Relaxed surfaces of ThSc8N9 (I4/mmm)

Miller indices refer to the conventional cell with roughly a = 9.8 Å, c = 4.6 Å. A slab's termination, or an adsorbate's site, needn't be the most stable one. Unless it was free, the lattice is the bulk crystal's, which may come from another functional.

A (110) slab with N3Sc2Th beyond the crystal's formula (N21Sc18Th3), relaxed in r2SCAN:
42
Lattice="4.6167 0 0 2.3084 6.9077 0 0 0 29.4354" pbc="T T F"
Th 2.308 0 7.605
N 0 0 7.903
N 2.308 2.368 7.961
N 4.617 4.54 7.961
Sc 4.617 2.405 8.085
Sc 2.308 4.503 8.085
N 2.308 0 10.071
Sc 0 0 10.163
Sc 2.308 2.289 10.221
N 4.617 2.311 10.162
N 2.308 4.596 10.162
Sc 4.617 4.619 10.221
N 0 0 12.298
Sc 2.308 0 12.348
N 2.308 2.302 12.406
Sc 4.617 2.351 12.402
Sc 2.308 4.557 12.402
N 4.617 4.605 12.406
Th 0 0 14.718
N 2.308 0 14.718
Sc 2.308 2.366 14.718
N 4.617 2.408 14.718
N 2.308 4.5 14.718
Sc 4.617 4.542 14.718
N 2.308 2.302 17.029
Sc 4.617 2.351 17.034
Sc 2.308 4.557 17.034
N 4.617 4.605 17.029
N 0 0 17.137
Sc 2.308 0 17.087
Sc 2.308 2.289 19.215
Sc 4.617 4.619 19.215
Sc 0 0 19.272
N 4.617 2.311 19.274
N 2.308 4.596 19.274
N 2.308 0 19.364
Sc 4.617 2.405 21.351
Sc 2.308 4.503 21.351
N 0 0 21.533
N 2.308 2.368 21.475
N 4.617 4.54 21.475
Th 2.308 0 21.83
